Relaxed structures from a DFT study of the etch step (*Si)2(*SiH)Si(OH) + HF(g) + HF(g) → (*Si)(*SiH)SiF(OH) + *SiH + HF(g) (HF breaking the Si-Si back bond, with a second HF as the proton's relay) on Si(100)-(2×1), with one OH and one H on each dimer, and every OH on the same side of the row

They can include metastable forms and reference structures, such as a clean host or a free molecule. Learned potentials proposed many of the starting structures, and made any amorphous part.

A slab (F2H26O4Si56), relaxed in r2SCAN+rVV10 with the first 32 atoms held:
88
Lattice="10.8715 0 0 0 10.8715 0 0 0 27.5" pbc="T T F"
H 0.806 0.806 6.005
H 6.239 0.804 6
H 1.912 1.912 6.005
H 7.35 1.914 6
H 3.524 3.524 6.005
H 8.957 3.522 6
H 4.63 4.63 6.005
H 10.068 4.632 6
H 0.804 6.239 6
H 6.242 6.242 6.005
H 7.348 7.348 6.005
H 1.914 7.35 6
H 3.522 8.957 6
H 8.959 8.959 6.005
H 4.632 10.068 6
H 10.066 10.066 6.005
Si 0 0 6.928
Si 5.436 0 6.928
Si 2.718 2.718 6.928
Si 8.154 2.718 6.928
Si 0 5.436 6.928
Si 5.436 5.436 6.928
Si 2.718 8.154 6.928
Si 8.154 8.154 6.928
Si 4.077 1.359 8.287
Si 9.513 1.359 8.287
Si 1.359 4.077 8.287
Si 6.795 4.077 8.287
Si 4.077 6.795 8.287
Si 9.513 6.795 8.287
Si 1.359 9.513 8.287
Si 6.795 9.513 8.287
Si 8.131 0.024 9.643
Si 5.454 2.704 9.645
Si 10.848 2.74 9.646
Si 8.176 5.408 9.641
Si 2.696 5.458 9.645
Si 0.03 8.127 9.639
Si 5.412 8.177 9.644
Si 2.734 10.852 9.643
Si 1.353 1.357 10.928
Si 4.073 4.081 10.933
Si 6.793 6.787 10.914
Si 9.525 9.513 10.907
Si 6.794 1.369 11.075
Si 9.509 4.075 11.085
Si 1.362 6.791 11.085
Si 4.071 9.517 11.076
Si 2.722 2.705 12.248
Si 8.191 8.122 12.207
Si 0 10.859 12.247
Si 5.443 5.436 12.254
Si 5.428 0.015 12.463
Si 8.152 2.714 12.488
Si 0.007 5.425 12.481
Si 2.718 8.159 12.482
Si 6.891 9.441 13.635
Si 9.58 1.279 13.733
Si 4.005 1.428 13.746
Si 1.418 3.981 13.728
Si 6.721 4.145 13.744
Si 4.15 6.739 13.74
Si 9.46 6.857 13.731
Si 1.291 9.58 13.737
Si 3.2 4.94 14.934
Si 7.67 5.936 14.945
Si 5.995 7.673 14.882
Si 10.374 8.65 14.949
Si 8.636 10.337 14.922
Si 2.214 0.493 14.959
Si 0.492 2.193 14.983
Si 4.922 3.231 14.965
H 2.592 0.112 16.352
H 5.286 2.869 16.367
H 8.01 5.603 16.359
O 5.596 8.23 16.44
H 10.725 8.291 16.354
O 7.99 10.628 16.436
O 0.033 2.538 16.526
O 2.637 5.399 16.453
H 10.863 3.488 16.743
F 0.187 5.217 16.708
H 1.161 5.32 16.655
H 2.938 6.275 16.784
H 6.149 8.95 16.772
H 4.211 8.06 16.942
H 8.528 0.27 17.046
F 3.283 7.841 17.162

A slab (F2H26O4Si56), relaxed in r2SCAN+rVV10 with the first 32 atoms held:
88
Lattice="10.8715 0 0 0 10.8715 0 0 0 27.5" pbc="T T F"
H 0.806 0.806 6.005
H 6.239 0.804 6
H 1.912 1.912 6.005
H 7.35 1.914 6
H 3.524 3.524 6.005
H 8.957 3.522 6
H 4.63 4.63 6.005
H 10.068 4.632 6
H 0.804 6.239 6
H 6.242 6.242 6.005
H 7.348 7.348 6.005
H 1.914 7.35 6
H 3.522 8.957 6
H 8.959 8.959 6.005
H 4.632 10.068 6
H 10.066 10.066 6.005
Si 0 0 6.928
Si 5.436 0 6.928
Si 2.718 2.718 6.928
Si 8.154 2.718 6.928
Si 0 5.436 6.928
Si 5.436 5.436 6.928
Si 2.718 8.154 6.928
Si 8.154 8.154 6.928
Si 4.077 1.359 8.287
Si 9.513 1.359 8.287
Si 1.359 4.077 8.287
Si 6.795 4.077 8.287
Si 4.077 6.795 8.287
Si 9.513 6.795 8.287
Si 1.359 9.513 8.287
Si 6.795 9.513 8.287
Si 8.13 0.02 9.645
Si 5.453 2.687 9.64
Si 10.851 2.742 9.647
Si 8.189 5.414 9.641
Si 2.691 5.458 9.643
Si 0.012 8.128 9.644
Si 5.414 8.179 9.642
Si 2.739 10.864 9.646
Si 1.363 1.375 10.939
Si 4.061 4.059 10.912
Si 6.815 6.806 10.908
Si 9.502 9.505 10.929
Si 6.792 1.355 11.079
Si 9.524 4.081 11.087
Si 1.342 6.785 11.078
Si 4.08 9.525 11.072
Si 5.479 5.393 12.173
Si 0.019 10.848 12.226
Si 2.707 2.741 12.29
Si 8.148 8.153 12.274
Si 2.705 8.161 12.437
Si 5.437 0.001 12.491
Si 8.166 2.708 12.464
Si 0.003 5.431 12.515
Si 4.167 6.705 13.577
Si 9.601 1.272 13.683
Si 4.003 1.426 13.74
Si 6.738 4.135 13.708
Si 1.295 9.567 13.729
Si 1.415 4.019 13.83
Si 9.439 6.862 13.756
Si 6.852 9.451 13.777
Si 4.953 3.217 14.935
Si 3.302 4.977 14.903
Si 7.629 5.934 14.938
Si 5.886 7.598 14.889
Si 2.22 0.481 14.953
Si 0.486 2.161 14.989
Si 10.372 8.657 14.955
Si 8.672 10.387 14.959
H 2.595 0.099 16.347
H 5.32 2.89 16.345
H 7.903 5.58 16.358
O 5.162 7.792 16.398
H 10.753 8.298 16.354
O 10.864 2.405 16.545
O 3.126 5.662 16.457
O 8.218 10.846 16.488
H 3.752 6.396 16.611
H 10.587 3.317 16.746
F 10.362 5.037 16.77
H 8.819 0.589 16.925
H 5.681 8.203 17.096
H 0.199 5.345 17.355
H 2.12 5.658 17.449
F 1.383 5.689 18.123

A slab (F2H26O4Si56), relaxed in r2SCAN+rVV10 with the first 32 atoms held:
88
Lattice="10.8715 0 0 0 10.8715 0 0 0 27.5" pbc="T T F"
H 0.806 0.806 6.005
H 6.239 0.804 6
H 1.912 1.912 6.005
H 7.35 1.914 6
H 3.524 3.524 6.005
H 8.957 3.522 6
H 4.63 4.63 6.005
H 10.068 4.632 6
H 0.804 6.239 6
H 6.242 6.242 6.005
H 7.348 7.348 6.005
H 1.914 7.35 6
H 3.522 8.957 6
H 8.959 8.959 6.005
H 4.632 10.068 6
H 10.066 10.066 6.005
Si 0 0 6.928
Si 5.436 0 6.928
Si 2.718 2.718 6.928
Si 8.154 2.718 6.928
Si 0 5.436 6.928
Si 5.436 5.436 6.928
Si 2.718 8.154 6.928
Si 8.154 8.154 6.928
Si 4.077 1.359 8.287
Si 9.513 1.359 8.287
Si 1.359 4.077 8.287
Si 6.795 4.077 8.287
Si 4.077 6.795 8.287
Si 9.513 6.795 8.287
Si 1.359 9.513 8.287
Si 6.795 9.513 8.287
Si 8.132 0.024 9.641
Si 5.458 2.706 9.645
Si 10.85 2.738 9.643
Si 8.172 5.407 9.643
Si 2.697 5.46 9.645
Si 0.031 8.134 9.642
Si 5.41 8.175 9.643
Si 2.731 10.847 9.645
Si 1.347 1.352 10.928
Si 4.081 4.089 10.93
Si 6.78 6.78 10.918
Si 9.527 9.524 10.913
Si 6.798 1.366 11.073
Si 9.514 4.073 11.079
Si 1.373 6.804 11.084
Si 4.062 9.501 11.079
Si 2.737 2.697 12.223
Si 8.189 8.119 12.19
Si 10.865 -0.001 12.273
Si 5.422 5.449 12.28
Si 5.425 0.002 12.445
Si 8.161 2.711 12.485
Si 0.016 5.432 12.461
Si 2.72 8.153 12.515
Si 6.883 9.43 13.614
Si 4.011 1.414 13.724
Si 1.442 3.99 13.683
Si 6.729 4.136 13.724
Si 9.465 6.859 13.709
Si 9.569 1.292 13.777
Si 4.127 6.726 13.814
Si 1.288 9.587 13.755
Si 4.948 3.199 14.935
Si 7.682 5.922 14.918
Si 6.017 7.661 14.882
Si 10.36 8.652 14.945
Si 8.613 10.317 14.918
Si 2.215 0.513 14.954
Si 0.516 2.237 14.956
Si 3.201 4.87 14.976
F 2.513 8.198 16.185
H 5.316 2.824 16.335
H 8.03 5.597 16.335
H 2.593 0.178 16.357
H 10.655 8.285 16.359
O 7.921 10.535 16.434
O 0.074 2.712 16.486
O 2.612 5.078 16.515
O 5.758 8.225 16.477
H 6.316 8.97 16.748
H 0.647 3.379 16.881
H 2.995 7.815 16.901
H 8.448 0.127 17.092
H 3.172 5.569 17.131
H 4.866 7.605 17.35
F 4.113 7.142 17.838

A slab (F2H26O4Si56), relaxed in r2SCAN+rVV10 with the first 32 atoms held:
88
Lattice="10.8715 0 0 0 10.8715 0 0 0 27.5" pbc="T T F"
H 0.806 0.806 6.005
H 6.239 0.804 6
H 1.912 1.912 6.005
H 7.35 1.914 6
H 3.524 3.524 6.005
H 8.957 3.522 6
H 4.63 4.63 6.005
H 10.068 4.632 6
H 0.804 6.239 6
H 6.242 6.242 6.005
H 7.348 7.348 6.005
H 1.914 7.35 6
H 3.522 8.957 6
H 8.959 8.959 6.005
H 4.632 10.068 6
H 10.066 10.066 6.005
Si 0 0 6.928
Si 5.436 0 6.928
Si 2.718 2.718 6.928
Si 8.154 2.718 6.928
Si 0 5.436 6.928
Si 5.436 5.436 6.928
Si 2.718 8.154 6.928
Si 8.154 8.154 6.928
Si 4.077 1.359 8.287
Si 9.513 1.359 8.287
Si 1.359 4.077 8.287
Si 6.795 4.077 8.287
Si 4.077 6.795 8.287
Si 9.513 6.795 8.287
Si 1.359 9.513 8.287
Si 6.795 9.513 8.287
Si 8.13 0.02 9.645
Si 5.455 2.689 9.643
Si 10.85 2.743 9.644
Si 8.183 5.417 9.642
Si 2.693 5.458 9.643
Si 0.014 8.13 9.644
Si 5.415 8.178 9.643
Si 2.742 10.858 9.644
Si 1.361 1.367 10.925
Si 4.065 4.065 10.916
Si 6.809 6.804 10.916
Si 9.501 9.504 10.929
Si 6.792 1.353 11.081
Si 9.518 4.082 11.082
Si 1.351 6.791 11.077
Si 4.083 9.522 11.076
Si 5.468 5.403 12.197
Si 0.018 10.85 12.222
Si 2.712 2.721 12.269
Si 8.149 8.151 12.275
Si 8.162 2.71 12.464
Si 0.001 5.438 12.497
Si 2.712 8.163 12.452
Si 5.442 10.865 12.496
Si 4.17 6.718 13.627
Si 9.593 1.268 13.681
Si 4.006 1.423 13.739
Si 6.742 4.14 13.714
Si 1.294 9.577 13.728
Si 1.411 4.005 13.777
Si 9.448 6.867 13.754
Si 6.856 9.439 13.782
Si 2.213 0.497 14.949
Si 4.951 3.218 14.932
Si 3.273 4.952 14.875
Si 5.909 7.594 14.936
Si 0.466 2.18 14.968
Si 7.656 5.921 14.951
Si 10.379 8.664 14.959
Si 8.67 10.385 14.962
H 2.58 0.119 16.347
H 5.297 2.893 16.348
O 2.91 5.525 16.445
H 7.984 5.536 16.352
O 5.226 7.821 16.449
H 10.77 8.314 16.354
O 10.73 2.473 16.478
O 8.207 10.857 16.483
H 3.477 6.242 16.765
H 8.774 0.637 16.908
H 0.288 3.158 17.011
H 5.777 8.235 17.121
H 1.835 5.059 17.226
F 1.047 4.672 17.71
H 10.666 5.737 17.914
F 9.952 6.342 17.968
